Relaxed structures: Fm-3m Al(100) on Pnnm NiSb2(101)

5 cells of Al(100) on 1 of NiSb2(101), with [031] along [010]; the film is strained by +2.5% and +0.1% in the plane and −1.2% along its normal. The learned potential PET-MAD placed the film on the substrate, for up to three pairs of terminations. DFT then relaxed up to 6 Å on each side of the interface, with the rest of the substrate held and the rest of the film rigid, and the same atoms of each slab alone.

The interface (30 Al, 8 Ni and 16 Sb atoms), relaxed in r2SCAN+rVV10:
54
Lattice="6.2945 0 0 0 6.4464 0 0 0 35.84" pbc="T T F"
Sb 0.939 2.286 6.78
Sb 2.21 5.511 6.787
Ni 0.052 0.081 7.572
Ni 3.094 3.307 7.577
Sb 4.01 0.977 7.957
Sb 5.434 4.197 7.958
Sb 0.903 0.366 9.851
Sb 2.241 3.59 9.853
Ni 3.165 1.292 10.441
Ni 6.274 4.512 10.441
Sb 5.406 2.211 11.133
Sb 4.033 5.435 11.132
Sb 2.32 1.372 12.893
Sb 0.871 4.615 12.855
Ni 0.061 2.29 13.48
Ni 3.144 5.493 13.549
Sb 4.139 3.233 14.144
Sb 5.403 0.027 14.159
Sb 0.874 2.365 16.023
Sb 2.074 5.474 15.998
Ni 6.136 0.118 16.637
Sb 5.172 4.264 16.99
Sb 3.833 1.107 17.069
Ni 2.753 3.477 17.702
Al 5.833 0.327 19.108
Al 2.001 1.648 19.239
Al 0.81 4.123 19.156
Al 3.198 5.467 19.18
Al 4.5 2.932 19.381
Al 5.152 4.881 21.144
Al 1.377 6.087 21.138
Al 3.896 0.959 21.18
Al 0.144 2.258 21.179
Al 2.624 3.545 21.273
Al 5.789 0.316 23.14
Al 4.535 2.893 23.144
Al 2.005 1.598 23.157
Al 0.728 4.199 23.159
Al 3.269 5.49 23.151
Al 3.895 0.966 25.119
Al 0.118 2.255 25.119
Al 2.636 3.545 25.119
Al 5.154 4.834 25.119
Al 1.377 6.123 25.119
Al 5.781 0.32 27.112
Al 2.004 1.609 27.112
Al 4.522 2.898 27.112
Al 0.745 4.188 27.112
Al 3.263 5.477 27.112
Al 3.893 0.964 29.122
Al 0.116 2.253 29.122
Al 2.634 3.542 29.122
Al 5.152 4.831 29.122
Al 1.375 6.121 29.122

The slab of Pnnm NiSb2(101) alone (8 Ni and 16 Sb atoms), relaxed in r2SCAN+rVV10:
24
Lattice="6.2945 0 0 0 6.4464 0 0 0 24" pbc="T T F"
Sb 0.939 2.286 6.792
Sb 2.21 5.511 6.799
Ni 0.052 0.081 7.584
Ni 3.094 3.307 7.589
Sb 4.01 0.977 7.97
Sb 5.434 4.197 7.97
Sb 0.903 0.366 9.863
Sb 2.241 3.59 9.866
Ni 3.165 1.292 10.453
Ni 6.274 4.512 10.453
Sb 5.406 2.211 11.146
Sb 4.033 5.435 11.145
Sb 2.272 1.394 12.874
Sb 0.875 4.617 12.874
Ni 0.025 2.312 13.543
Ni 3.122 5.536 13.543
Sb 5.372 0.023 14.157
Sb 4.07 3.247 14.157
Sb 0.868 2.677 16.042
Sb 2.28 5.9 16.042
Ni 6.244 0.363 16.404
Ni 3.198 3.586 16.404
Sb 4.06 1.385 17.144
Sb 5.383 4.608 17.144

The strained slab of Fm-3m Al(100) alone (30 Al atoms), relaxed in r2SCAN+rVV10:
30
Lattice="6.2945 0 0 0 6.4464 0 0 0 23.04" pbc="T T F"
Al 5.778 0.316 6.574
Al 2.002 1.605 6.574
Al 4.519 2.894 6.574
Al 0.743 4.183 6.574
Al 3.261 5.473 6.574
Al 3.891 0.961 8.574
Al 0.114 2.25 8.575
Al 2.631 3.539 8.574
Al 5.149 4.829 8.574
Al 1.373 6.118 8.574
Al 5.779 0.317 10.546
Al 2.002 1.606 10.546
Al 4.52 2.895 10.546
Al 0.743 4.185 10.546
Al 3.261 5.474 10.546
Al 3.891 0.962 12.52
Al 0.114 2.251 12.52
Al 2.632 3.541 12.52
Al 5.15 4.83 12.52
Al 1.373 6.119 12.52
Al 5.777 0.316 14.513
Al 2 1.605 14.513
Al 4.518 2.894 14.513
Al 0.741 4.184 14.513
Al 3.259 5.473 14.513
Al 3.889 0.96 16.523
Al 0.112 2.249 16.523
Al 2.63 3.538 16.523
Al 5.148 4.827 16.523
Al 1.371 6.117 16.523
